Relaxed surfaces of NbAu15In2Cu2 (Pm)

Miller indices refer to the conventional cell with roughly a = 7.7 Å, b = 4.8 Å, c = 10.5 Å, beta = 114.8°. A slab's termination, or an adsorbate's site, needn't be the most stable one. Unless it was free, the lattice is the bulk crystal's, which may come from another functional.

A (100) slab (30 Au, 4 Cu, 4 In and 2 Nb atoms), relaxed in r2SCAN with the first 15 atoms held:
40
Lattice="4.7676 0 0 0 10.5738 0 0 0 28.3202" pbc="T T F"
Au 2.384 9.327 11.895
Au 0 4.932 12.246
Cu 2.384 6.544 12.544
Au 0 1.936 12.91
In 2.384 3.572 13.311
Au 0 9.762 13.56
Cu 2.384 0.623 14.057
In 0 6.871 14.263
Au 2.384 8.454 14.592
Au 0 3.941 15.009
Au 2.384 5.69 15.284
Au 0 1.107 15.631
Au 2.384 2.693 16.077
Au 0 8.823 16.334
Au 2.384 10.397 16.688
In 0 3.579 7.459
Au 2.384 2.134 7.694
Au 2.384 4.947 7.916
Au 0 0.804 8.201
Au 0 8.631 8.843
Au 2.384 10.21 9.181
Au 0 5.766 9.312
Au 2.384 7.286 9.504
Au 0 2.888 10.268
Au 2.384 4.594 10.701
Nb 0 10.558 10.841
Au 2.384 1.538 11.282
Au 0 7.692 11.549
Au 0 5.923 17.077
Au 2.384 7.592 17.451
Nb 0 3.058 17.807
Au 2.384 4.678 17.976
Au 0 0.199 18.63
Au 2.384 1.699 18.852
Cu 2.384 9.543 19.17
Au 0 8.055 19.28
Au 0 5.202 19.881
In 2.384 6.773 20.224
Au 0 2.487 20.405
Cu 2.384 3.831 20.355

A (100) slab (60 Au, 8 Cu, 8 In and 4 Nb atoms), relaxed in r2SCAN with the first 32 atoms held:
80
Lattice="9.5351 0 0 0 10.5738 0 0 0 28.5259" pbc="T T F"
Au 0 7.727 11.74
Au 4.768 7.727 11.74
Au 2.384 9.327 12.101
Au 7.151 9.327 12.101
Au 0 4.932 12.451
Au 4.768 4.932 12.451
Cu 2.384 6.544 12.749
Cu 7.151 6.544 12.749
Au 0 1.936 13.116
Au 4.768 1.936 13.116
In 2.384 3.572 13.517
In 7.151 3.572 13.517
Au 0 9.762 13.765
Au 4.768 9.762 13.765
Cu 2.384 0.623 14.263
Cu 7.151 0.623 14.263
In 0 6.871 14.469
In 4.768 6.871 14.469
Au 2.384 8.454 14.798
Au 7.151 8.454 14.798
Au 0 3.941 15.215
Au 4.768 3.941 15.215
Au 2.384 5.69 15.489
Au 7.151 5.69 15.489
Au 0 1.107 15.837
Au 4.768 1.107 15.837
Au 2.384 2.693 16.283
Au 7.151 2.693 16.283
Au 0 8.823 16.54
Au 4.768 8.823 16.54
Au 2.384 10.397 16.894
Au 7.151 10.397 16.894
In 0 3.653 7.657
In 4.767 3.653 7.657
Au 2.384 2.174 7.961
Au 7.151 2.327 8.008
Au 7.151 5.225 8.017
Cu 7.151 7.903 7.969
Au 2.384 5 8.122
Au 4.788 0.847 8.398
Au 9.514 0.847 8.398
Au 4.795 8.63 8.952
Au 9.508 8.63 8.952
Au 7.151 10.212 9.325
Au 2.384 10.226 9.371
Au 0.026 5.81 9.485
Au 4.742 5.81 9.485
Au 2.384 7.363 9.738
Au 7.151 7.065 10.28
Au 0.051 2.887 10.464
Au 4.717 2.887 10.464
Au 7.151 4.338 10.837
Au 2.384 4.618 10.907
Nb 0.002 10.549 11.022
Nb 4.766 10.549 11.022
Au 2.384 1.516 11.511
Au 7.151 1.504 11.46
Au 4.848 5.897 17.263
Au 9.454 5.897 17.263
Au 7.151 7.59 17.646
Au 2.384 7.572 17.653
Nb 4.781 3.065 17.97
Nb 9.521 3.065 17.97
Au 2.384 4.698 18.147
Au 7.151 4.518 18.517
Au 4.79 0.206 18.827
Au 9.512 0.206 18.827
Au 2.384 1.696 19.01
Au 7.151 1.756 19.111
Cu 2.384 9.538 19.362
Cu 7.151 9.574 19.366
Au 0.001 8.065 19.465
Au 4.766 8.065 19.465
Au 0.048 5.217 20.021
Au 4.72 5.217 20.021
In 2.384 6.795 20.445
In 7.151 6.751 20.383
Cu 2.384 3.865 20.544
Au 0.091 2.492 20.56
Au 4.677 2.492 20.56

A (001) slab (30 Au, 4 Cu, 4 In and 2 Nb atoms), relaxed in r2SCAN with the first 21 atoms held:
40
Lattice="4.7676 0 0 0 7.5397 0 0 0 33.4999" pbc="T T F"
Au 0 4.85 11.711
Au 2.384 0.477 12.32
Au 0 2.172 12.608
Au 2.384 5.285 13.315
Au 0 7.029 13.631
Au 2.384 2.576 14.225
Au 0 4.316 14.605
Cu 2.384 7.463 15.124
In 0 1.625 15.533
Au 2.384 4.917 16.157
Au 0 6.528 16.471
Au 2.384 2.07 17.029
Au 0 3.789 17.553
In 2.384 6.941 18.149
Au 0 1.1 18.511
Au 2.384 4.261 19.187
Au 0 5.903 19.476
Au 2.384 1.561 20.087
Nb 0 3.223 20.409
Cu 2.384 6.408 21.144
Au 0 0.502 21.35
Au 2.384 6.582 7.774
Au 0 0.502 8.05
In 2.384 3.787 8.361
Au 0 5.373 8.785
Au 2.384 1.238 9.611
Au 0 2.762 9.752
Au 2.384 5.88 10.537
Nb 0 0.057 10.756
Cu 2.384 3.219 11.542
Au 2.384 3.761 21.973
Au 0 5.403 22.283
Au 2.384 0.864 22.855
Au 0 2.693 23.151
Au 2.384 5.795 24.114
Au 0 7.47 24.352
Cu 2.384 3.223 24.64
In 0 4.872 25.278
Au 2.384 0.83 25.625
Au 0 2.264 25.887

A (10-2) slab (45 Au, 6 Cu, 6 In and 3 Nb atoms), relaxed in r2SCAN with the first 20 atoms held:
60
Lattice="4.7676 0 0 0 14.4251 0 0 0 28.2886" pbc="T T F"
Au 2.384 1.794 12.445
Au 2.384 4.614 12.429
In 2.384 7.515 12.428
Au 2.384 13.385 12.431
Au 2.384 10.353 12.558
Nb 0 3.162 13.3
Au 0 6.01 13.294
Au 0 11.836 13.31
Au 0 0.34 13.364
Au 0 8.944 13.401
Cu 2.384 0.301 14.882
Au 2.384 3.206 14.903
Au 2.384 11.977 14.918
Au 2.384 6.278 15.045
Cu 2.384 9.148 15.027
Au 0 1.792 15.785
Au 0 4.65 15.803
Au 0 10.469 15.849
Au 0 13.373 15.82
In 0 7.609 15.861
In 2.384 13.221 7.38
Au 2.384 4.658 7.647
Au 2.384 7.486 7.603
Au 2.384 10.259 7.559
Au 0 11.686 7.594
Au 2.384 1.642 7.714
Au 0 6.094 8.004
Au 0 3.164 8.126
Au 0 0.187 8.198
Nb 0 8.914 8.313
Au 2.384 3.186 9.975
Cu 2.384 6.018 9.987
Au 2.384 8.92 10.033
Au 2.384 11.933 10.004
Cu 2.384 0.304 10.065
Au 0 4.616 10.724
Au 0 7.426 10.687
Au 0 10.392 10.704
In 0 13.269 10.709
Au 0 1.68 10.761
Au 2.384 7.748 17.501
Au 2.384 10.621 17.548
Au 2.384 13.406 17.478
In 2.384 1.836 17.596
Au 2.384 4.725 17.624
Au 0 0.402 18.285
Au 0 6.197 18.274
Au 0 9.177 18.341
Au 0 3.259 18.35
Nb 0 11.993 18.401
Cu 2.384 9.065 19.884
Cu 2.384 3.518 20.074
Au 2.384 12.057 20.062
Au 2.384 6.297 20.227
Au 2.384 0.723 20.7
Au 0 4.836 20.745
Au 0 7.751 20.681
Au 0 10.59 20.775
Au 0 13.469 20.75
In 0 2.044 20.93

A (010) slab (45 Au, 6 Cu, 6 In and 3 Nb atoms), relaxed in r2SCAN with the first 20 atoms held:
60
Lattice="7.5397 0 0 3.1924 9.6388 0 0 0 26.6989" pbc="T T F"
Nb 0.031 0.032 12.158
Au 4.85 0.973 12.158
Au 2.172 1.87 12.158
Au 7.029 2.893 12.158
Au 4.316 3.867 12.158
In 1.625 4.795 12.158
Au 6.528 5.733 12.158
Au 3.789 6.815 12.158
Au 8.64 7.773 12.158
Au 5.903 8.738 12.158
Cu 3.216 0.767 14.541
Au 8.016 1.582 14.541
Au 5.285 2.577 14.541
Au 2.576 3.487 14.541
Cu 7.463 4.386 14.541
Au 4.917 5.419 14.541
Au 9.61 6.291 14.541
In 6.941 7.411 14.541
Au 4.261 8.449 14.541
Au 9.1 9.349 14.541
In 1.679 4.814 7.062
Au 8.71 7.775 7.25
Au 7.036 2.843 7.341
Au 4.311 3.842 7.311
Au 3.844 6.864 7.319
Au 4.917 0.933 7.363
Au 2.165 1.861 7.364
Au 6.561 5.725 7.412
Au 5.954 8.762 7.381
Nb 0.057 0.011 7.579
Au 2.565 3.502 9.745
Au 9.552 6.226 9.702
In 6.956 7.389 9.748
Cu 3.248 0.81 9.824
Au 8.018 1.594 9.803
Au 5.287 2.621 9.753
Cu 7.467 4.397 9.785
Au 4.871 5.437 9.759
Au 4.273 8.423 9.81
Au 9.092 9.33 9.8
Au 4.879 0.957 16.892
Au 2.179 1.866 16.87
Au 7.033 2.907 16.893
Au 4.316 3.874 16.924
Au 6.529 5.774 16.935
Au 3.792 6.808 16.903
Au 8.65 7.746 16.916
Au 5.933 8.704 16.912
Nb 0.049 0.021 17.038
In 1.642 4.821 16.959
Cu 3.175 0.732 19.056
Cu 7.506 4.364 19.144
Au 8.023 1.573 19.333
Au 5.267 2.526 19.33
Au 4.261 8.375 19.318
Au 9.04 9.308 19.329
Au 2.582 3.504 19.364
Au 4.91 5.36 19.371
Au 9.561 6.283 19.415
In 6.924 7.336 19.613

A (10-1) slab (30 Au, 4 Cu, 4 In and 2 Nb atoms), relaxed in r2SCAN with the first 20 atoms held:
40
Lattice="4.7676 0 0 0 10.1537 0 0 0 29.0701" pbc="T T F"
Au 2.384 6.131 11.622
Au 2.384 1.161 11.654
In 0 2.721 11.702
Nb 0 7.743 11.686
Au 2.384 3.663 13.016
Au 0 0.123 13.12
Au 0 5.325 13.141
Au 2.384 8.577 13.055
Au 0 2.755 14.547
Cu 2.384 6.044 14.478
Au 0 7.787 14.523
Au 2.384 1.093 14.63
Au 2.384 3.675 15.873
In 2.384 8.719 15.925
Au 0 5.334 15.964
Au 0 0.288 16.061
Cu 2.384 1.273 17.372
Au 0 2.827 17.43
Au 2.384 6.201 17.366
Au 0 7.842 17.424
Au 0 5.236 7.565
Au 2.384 3.821 7.847
Au 2.384 6.583 8.048
In 2.384 1.073 8.729
Au 0 2.606 8.79
Au 0 7.703 8.88
Au 0 0.062 10.111
Au 2.384 8.589 10.197
Au 0 5.156 10.337
Cu 2.384 3.692 10.417
Au 2.384 3.783 18.652
Nb 0 5.329 18.889
In 0 0.347 19.017
Au 2.384 8.982 19.097
Au 2.384 1.401 20.144
Au 2.384 6.334 20.25
Au 0 7.834 20.238
Au 0 2.85 20.471
Cu 2.384 3.901 21.191
Au 0 5.351 21.574

A (20-1) slab (45 Au, 6 Cu, 6 In and 3 Nb atoms), relaxed in r2SCAN with the first 22 atoms held:
60
Lattice="4.7676 0 0 0 19.3121 0 0 0 26.2887" pbc="T T F"
Au 0 15.71 11.153
Au 2.384 11.133 11.373
Au 0 18.631 11.513
Au 2.384 14.197 11.846
Au 0 2.188 11.94
Au 2.384 17.055 12.044
In 0 5.193 12.286
Au 2.384 0.642 12.494
Au 0 8.145 12.657
Au 2.384 3.726 12.819
Au 0 10.943 13.029
Au 2.384 6.555 13.157
Au 0 13.98 13.473
Cu 2.384 9.308 13.633
Au 0 16.845 13.804
In 2.384 12.329 13.986
Nb 0 0.42 14.173
Cu 2.384 15.38 14.326
Au 0 3.305 14.566
Au 2.384 18.212 14.71
Au 0 6.279 14.916
Au 2.384 1.703 15.136
Au 0 6.142 7.505
Au 2.384 7.57 7.513
Au 0 8.948 7.81
Au 2.384 4.91 8.258
Au 0 11.725 8.264
In 0 14.658 8.444
Au 2.384 10.208 8.712
Au 2.384 13.179 8.923
Au 0 17.568 8.958
Au 0 0.988 9.297
Au 2.384 16.025 9.331
In 2.384 2.36 9.379
Au 0 3.991 9.622
Cu 2.384 18.789 9.866
Au 0 6.946 10.137
Nb 0 9.885 10.405
Cu 2.384 5.538 10.746
Au 2.384 8.34 10.884
Au 0 12.801 10.873
Au 0 9.143 15.24
Au 2.384 4.658 15.548
Au 2.384 7.579 15.737
Au 0 12.081 15.678
Au 2.384 10.472 16.045
In 0 14.935 16.355
Au 0 18.042 16.542
Au 2.384 16.449 16.801
Au 0 1.515 16.899
Cu 2.384 19.278 17.063
Au 0 4.449 17.373
Cu 2.384 5.941 17.805
Au 0 7.217 17.849
Nb 0 10.049 17.797
Au 2.384 13.96 17.79
In 2.384 2.882 17.863
Au 2.384 8.595 18.373
Au 0 12.718 18.477
Au 2.384 11.333 18.681

A (30-1) slab (75 Au, 10 Cu, 10 In and 5 Nb atoms), relaxed in r2SCAN with the first 38 atoms held:
100
Lattice="4.7676 0 0 0 29.4352 0 0 0 25.5528" pbc="T T F"
Au 2.384 7.328 10.587
Au 2.384 13.361 10.591
In 2.384 22.043 10.648
Au 2.384 27.97 10.615
Au 2.384 1.369 10.678
Au 2.384 10.261 10.662
Cu 2.384 19.001 10.684
Au 2.384 4.468 10.756
Au 0 1.392 12.345
Au 0 16.161 12.344
Au 0 19.104 12.328
In 0 25.029 12.343
Au 0 28.004 12.334
Au 0 4.46 12.398
Au 0 7.344 12.359
Nb 0 10.256 12.356
Au 0 13.167 12.377
Au 0 22.005 12.384
Au 2.384 26.491 13.033
In 2.384 2.889 13.117
Cu 2.384 5.958 13.064
Au 2.384 8.816 13.084
Au 2.384 11.65 13.147
Au 2.384 17.61 13.056
Au 2.384 20.542 13.131
Au 2.384 23.642 13.06
Au 2.384 14.75 13.225
Cu 2.384 29.283 13.153
In 0 5.875 14.812
Au 0 8.85 14.803
Au 0 11.673 14.814
Au 0 17.626 14.828
Nb 0 20.537 14.825
Au 0 23.449 14.846
Au 0 26.443 14.813
Au 0 29.386 14.797
Au 0 2.851 14.853
Au 0 14.742 14.867
In 0 4.446 7.392
Au 0 1.42 7.522
Au 0 7.508 7.546
Au 0 10.286 7.51
In 2.384 11.831 7.497
Au 0 13.395 7.473
Au 0 16.235 7.476
Au 0 22.054 7.453
Au 0 25.012 7.505
Au 0 27.96 7.517
Nb 0 19.144 7.663
Au 2.384 3.007 7.803
Au 2.384 17.742 7.887
Au 2.384 20.57 7.88
Au 2.384 5.949 8.02
Au 2.384 23.52 7.999
Au 2.384 26.392 7.995
Cu 2.384 14.904 8.113
Au 2.384 0.006 8.17
Cu 2.384 8.788 8.259
Au 0 2.918 9.948
Au 0 5.828 9.88
Au 0 8.869 9.941
In 0 14.75 9.877
Au 0 17.724 9.926
Au 0 20.555 9.928
Au 0 23.566 9.944
Nb 0 29.408 9.876
Au 0 11.748 9.954
Au 0 26.46 9.952
Au 2.384 16.23 10.547
Cu 2.384 25.061 10.538
Au 2.384 7.241 15.424
Cu 2.384 16.237 15.42
Au 2.384 1.366 15.467
Au 2.384 4.42 15.476
Cu 2.384 10.127 15.49
Au 2.384 19.071 15.457
Au 2.384 22.013 15.536
Au 2.384 27.913 15.451
In 2.384 13.209 15.555
Au 2.384 25.001 15.657
Nb 0 1.335 17.225
Au 0 10.157 17.348
Au 0 19.148 17.372
Au 0 21.97 17.365
Au 0 25.051 17.459
Au 0 7.172 17.551
Au 0 13.108 17.57
In 0 16.105 17.575
Cu 2.384 20.44 17.626
Au 0 27.911 17.551
Au 0 4.185 17.704
Cu 2.384 26.623 17.716
Au 2.384 8.713 17.772
Au 2.384 11.586 17.798
Au 2.384 17.558 17.796
Au 2.384 14.634 17.947
Au 2.384 2.743 17.955
Au 2.384 5.737 18
Au 2.384 29.362 17.955
In 2.384 23.496 18.106

A (100) slab (30 Au, 4 Cu, 4 In and 2 Nb atoms), relaxed in RPBE with the first 22 atoms held:
40
Lattice="4.8534 0 0 0 10.8074 0 0 0 28.5285" pbc="T T F"
Au 2.427 4.669 10.67
Nb 0 10.78 10.896
Au 2.427 1.538 11.332
Au 0 7.915 11.587
Au 2.427 9.542 11.959
Au 0 5.054 12.297
Cu 2.427 6.692 12.612
Au 0 1.952 12.983
In 2.427 3.65 13.378
Au 0 9.967 13.642
Cu 2.427 0.623 14.152
In 0 7.007 14.376
Au 2.427 8.63 14.705
Au 0 4.005 15.128
Au 2.427 5.796 15.419
Au 0 1.125 15.754
Au 2.427 2.731 16.209
Au 0 9.017 16.469
Au 2.427 10.619 16.83
Au 0 6.012 17.23
Au 2.427 7.818 17.656
Nb 0 3.122 17.882
In 0 3.631 7.413
Au 2.427 2.143 7.615
Au 2.427 5.017 7.83
Au 0 0.809 8.213
Au 0 8.828 8.849
Au 2.427 10.425 9.209
Au 2.427 7.431 9.285
Au 0 5.877 9.356
Au 0 2.93 10.318
Au 2.427 4.767 18.132
Au 0 0.233 18.787
Au 2.427 1.774 19.008
Cu 2.427 9.812 19.384
Au 0 8.257 19.468
Au 0 5.326 20.07
In 2.427 6.935 20.473
Au 0 2.566 20.554
Cu 2.427 3.938 20.574

A (100) slab (30 Au, 4 Cu, 4 In and 2 Nb atoms), relaxed in RPBE with the first 30 atoms held:
40
Lattice="4.8534 0 0 0 10.8074 0 0 0 28.5285" pbc="T T F"
In 0 3.631 6.163
Au 2.427 2.143 6.365
Au 2.427 5.017 6.58
Au 0 0.809 6.963
Au 0 8.828 7.599
Au 2.427 7.431 8.035
Au 2.427 10.425 7.959
Au 0 5.877 8.106
Au 0 2.93 9.068
Au 2.427 4.669 9.42
Nb 0 10.78 9.646
Au 2.427 1.538 10.082
Au 0 7.915 10.337
Au 2.427 9.542 10.709
Au 0 5.054 11.047
Cu 2.427 6.692 11.362
Au 0 1.952 11.733
In 2.427 3.65 12.128
Au 0 9.967 12.392
Cu 2.427 0.623 12.902
In 0 7.007 13.126
Au 2.427 8.63 13.455
Au 0 4.005 13.878
Au 2.427 5.796 14.169
Au 0 1.125 14.504
Au 2.427 2.731 14.959
Au 0 9.017 15.219
Au 2.427 10.619 15.58
Au 0 6.012 15.98
Au 2.427 7.818 16.406
Nb 0 3.127 16.719
Au 2.427 4.767 16.882
Au 0 0.236 17.551
Au 2.427 1.766 17.766
Cu 2.427 9.81 18.135
Au 0 8.254 18.217
Au 0 5.319 18.826
In 2.427 6.934 19.224
Cu 2.427 3.931 19.325
Au 0 2.556 19.368

A (100) slab (30 Au, 4 Cu, 4 In and 2 Nb atoms), relaxed in RPBE with the first 30 atoms held:
40
Lattice="4.8534 0 0 0 10.8074 0 0 0 28.5285" pbc="T T F"
Au 0 2.566 6.724
Cu 2.427 3.938 6.704
In 2.427 6.935 6.806
Au 0 5.326 7.209
Au 0 8.257 7.811
Cu 2.427 9.812 7.894
Au 2.427 1.774 8.27
Au 0 0.233 8.491
Au 2.427 4.767 9.146
Nb 0 3.122 9.396
Au 2.427 7.818 9.622
Au 0 6.012 10.049
Au 2.427 10.619 10.448
Au 0 9.017 10.809
Au 2.427 2.731 11.069
Au 0 1.125 11.524
Au 2.427 5.796 11.859
Au 0 4.005 12.151
Au 2.427 8.63 12.573
In 0 7.007 12.902
Cu 2.427 0.623 13.126
Au 0 9.967 13.636
In 2.427 3.65 13.901
Au 0 1.952 14.295
Cu 2.427 6.692 14.667
Au 0 5.054 14.981
Au 2.427 9.542 15.319
Au 0 7.915 15.692
Au 2.427 1.538 15.947
Nb 0 10.78 16.383
Au 2.427 4.748 16.565
Au 0 2.94 16.958
Au 0 5.889 17.928
Au 2.427 7.451 17.997
Au 2.427 10.433 18.07
Au 0 8.839 18.435
Au 0 0.82 19.06
Au 2.427 5.021 19.423
Au 2.427 2.154 19.652
In 0 3.64 19.856

A (100) slab with H added as an adsorbate (60 Au, 8 Cu, 1 H, 8 In and 4 Nb atoms), relaxed in RPBE with the first 60 atoms held:
81
Lattice="9.7069 0 0 0 10.8074 0 0 0 28.5285" pbc="T T F"
In 0 3.631 6.163
In 4.853 3.631 6.163
Au 2.427 2.143 6.365
Au 7.28 2.143 6.365
Au 2.427 5.017 6.58
Au 7.28 5.017 6.58
Au 0 0.809 6.963
Au 4.853 0.809 6.963
Au 0 8.828 7.599
Au 4.853 8.828 7.599
Au 2.427 7.431 8.035
Au 7.28 7.431 8.035
Au 2.427 10.425 7.959
Au 7.28 10.425 7.959
Au 0 5.877 8.106
Au 4.853 5.877 8.106
Au 0 2.93 9.068
Au 4.853 2.93 9.068
Au 2.427 4.669 9.42
Au 7.28 4.669 9.42
Nb 0 10.78 9.646
Nb 4.853 10.78 9.646
Au 2.427 1.538 10.082
Au 7.28 1.538 10.082
Au 0 7.915 10.337
Au 4.853 7.915 10.337
Au 2.427 9.542 10.709
Au 7.28 9.542 10.709
Au 0 5.054 11.047
Au 4.853 5.054 11.047
Cu 2.427 6.692 11.362
Cu 7.28 6.692 11.362
Au 0 1.952 11.733
Au 4.853 1.952 11.733
In 2.427 3.65 12.128
In 7.28 3.65 12.128
Au 0 9.967 12.392
Au 4.853 9.967 12.392
Cu 2.427 0.623 12.902
Cu 7.28 0.623 12.902
In 0 7.007 13.126
In 4.853 7.007 13.126
Au 2.427 8.63 13.455
Au 7.28 8.63 13.455
Au 0 4.005 13.878
Au 4.853 4.005 13.878
Au 2.427 5.796 14.169
Au 7.28 5.796 14.169
Au 0 1.125 14.504
Au 4.853 1.125 14.504
Au 2.427 2.731 14.959
Au 7.28 2.731 14.959
Au 0 9.017 15.219
Au 4.853 9.017 15.219
Au 2.427 10.619 15.58
Au 7.28 10.619 15.58
Au 0 6.012 15.98
Au 4.853 6.012 15.98
Au 2.427 7.818 16.406
Au 7.28 7.818 16.406
Nb 4.871 3.127 16.71
Nb 9.702 3.117 16.666
Au 7.277 4.771 16.878
Au 2.42 4.732 16.966
Au 0.028 0.252 17.544
Au 4.919 0.253 17.548
Au 2.463 1.764 17.696
Au 7.358 1.809 17.831
Cu 2.464 9.825 18.122
Cu 7.31 9.818 18.131
Au 4.832 8.262 18.209
Au 9.693 8.283 18.223
Au 4.77 5.306 18.827
Au 9.606 5.364 18.762
In 2.379 6.929 19.225
In 7.213 6.955 19.237
Cu 7.176 3.985 19.331
Au 4.832 2.541 19.36
Au 9.665 2.562 19.411
Cu 2.346 3.835 19.439
H 1.271 3.101 20.511

A (100) slab with H added as an adsorbate (60 Au, 8 Cu, 1 H, 8 In and 4 Nb atoms), relaxed in RPBE with the first 60 atoms held:
81
Lattice="9.7069 0 0 0 10.8074 0 0 0 28.5285" pbc="T T F"
In 0 3.631 6.163
In 4.853 3.631 6.163
Au 2.427 2.143 6.365
Au 7.28 2.143 6.365
Au 2.427 5.017 6.58
Au 7.28 5.017 6.58
Au 0 0.809 6.963
Au 4.853 0.809 6.963
Au 0 8.828 7.599
Au 4.853 8.828 7.599
Au 2.427 7.431 8.035
Au 7.28 7.431 8.035
Au 2.427 10.425 7.959
Au 7.28 10.425 7.959
Au 0 5.877 8.106
Au 4.853 5.877 8.106
Au 0 2.93 9.068
Au 4.853 2.93 9.068
Au 2.427 4.669 9.42
Au 7.28 4.669 9.42
Nb 0 10.78 9.646
Nb 4.853 10.78 9.646
Au 2.427 1.538 10.082
Au 7.28 1.538 10.082
Au 0 7.915 10.337
Au 4.853 7.915 10.337
Au 2.427 9.542 10.709
Au 7.28 9.542 10.709
Au 0 5.054 11.047
Au 4.853 5.054 11.047
Cu 2.427 6.692 11.362
Cu 7.28 6.692 11.362
Au 0 1.952 11.733
Au 4.853 1.952 11.733
In 2.427 3.65 12.128
In 7.28 3.65 12.128
Au 0 9.967 12.392
Au 4.853 9.967 12.392
Cu 2.427 0.623 12.902
Cu 7.28 0.623 12.902
In 0 7.007 13.126
In 4.853 7.007 13.126
Au 2.427 8.63 13.455
Au 7.28 8.63 13.455
Au 0 4.005 13.878
Au 4.853 4.005 13.878
Au 2.427 5.796 14.169
Au 7.28 5.796 14.169
Au 0 1.125 14.504
Au 4.853 1.125 14.504
Au 2.427 2.731 14.959
Au 7.28 2.731 14.959
Au 0 9.017 15.219
Au 4.853 9.017 15.219
Au 2.427 10.619 15.58
Au 7.28 10.619 15.58
Au 0 6.012 15.98
Au 4.853 6.012 15.98
Au 2.427 7.818 16.406
Au 7.28 7.818 16.406
Nb 4.832 3.138 16.702
Nb 9.685 3.088 16.683
Au 2.409 4.775 16.885
Au 7.275 4.764 16.881
Au 4.798 0.232 17.531
Au 9.66 0.317 17.663
Au 2.409 1.808 17.745
Au 7.233 1.782 17.747
Cu 7.19 9.817 18.127
Au 4.794 8.262 18.222
Cu 2.382 9.825 18.164
Au 9.619 8.237 18.41
Au 4.834 5.302 18.829
Au 9.661 5.39 18.817
H 0.719 9.808 18.838
In 2.415 6.887 19.228
In 7.193 6.928 19.226
Cu 2.416 3.942 19.333
Cu 7.232 3.938 19.327
Au 4.822 2.535 19.351
Au 9.672 2.669 19.371

A (100) slab with H added as an adsorbate (60 Au, 8 Cu, 1 H, 8 In and 4 Nb atoms), relaxed in RPBE with the first 60 atoms held:
81
Lattice="9.7069 0 0 0 10.8074 0 0 0 28.5285" pbc="T T F"
In 0 3.631 6.163
In 4.853 3.631 6.163
Au 2.427 2.143 6.365
Au 7.28 2.143 6.365
Au 2.427 5.017 6.58
Au 7.28 5.017 6.58
Au 0 0.809 6.963
Au 4.853 0.809 6.963
Au 0 8.828 7.599
Au 4.853 8.828 7.599
Au 2.427 7.431 8.035
Au 7.28 7.431 8.035
Au 2.427 10.425 7.959
Au 7.28 10.425 7.959
Au 0 5.877 8.106
Au 4.853 5.877 8.106
Au 0 2.93 9.068
Au 4.853 2.93 9.068
Au 2.427 4.669 9.42
Au 7.28 4.669 9.42
Nb 0 10.78 9.646
Nb 4.853 10.78 9.646
Au 2.427 1.538 10.082
Au 7.28 1.538 10.082
Au 0 7.915 10.337
Au 4.853 7.915 10.337
Au 2.427 9.542 10.709
Au 7.28 9.542 10.709
Au 0 5.054 11.047
Au 4.853 5.054 11.047
Cu 2.427 6.692 11.362
Cu 7.28 6.692 11.362
Au 0 1.952 11.733
Au 4.853 1.952 11.733
In 2.427 3.65 12.128
In 7.28 3.65 12.128
Au 0 9.967 12.392
Au 4.853 9.967 12.392
Cu 2.427 0.623 12.902
Cu 7.28 0.623 12.902
In 0 7.007 13.126
In 4.853 7.007 13.126
Au 2.427 8.63 13.455
Au 7.28 8.63 13.455
Au 0 4.005 13.878
Au 4.853 4.005 13.878
Au 2.427 5.796 14.169
Au 7.28 5.796 14.169
Au 0 1.125 14.504
Au 4.853 1.125 14.504
Au 2.427 2.731 14.959
Au 7.28 2.731 14.959
Au 0 9.017 15.219
Au 4.853 9.017 15.219
Au 2.427 10.619 15.58
Au 7.28 10.619 15.58
Au 0 6.012 15.98
Au 4.853 6.012 15.98
Au 2.427 7.818 16.406
Au 7.28 7.818 16.406
Nb 0.004 3.131 16.689
Nb 4.849 3.131 16.689
Au 2.427 4.763 16.931
Au 7.28 4.756 16.877
Au 0.021 0.233 17.525
Au 4.833 0.233 17.525
Au 7.28 1.742 17.746
Au 2.427 1.849 17.805
Cu 2.427 9.824 18.125
Cu 7.28 9.803 18.127
Au 0.046 8.245 18.237
Au 4.808 8.245 18.237
Au 4.959 5.325 18.775
Au 9.602 5.325 18.775
In 7.28 7.012 19.246
Au 4.864 2.556 19.342
Au 9.696 2.556 19.342
Cu 7.28 3.881 19.321
In 2.427 6.868 19.296
Cu 2.427 3.998 19.484
H 2.427 5.144 20.593
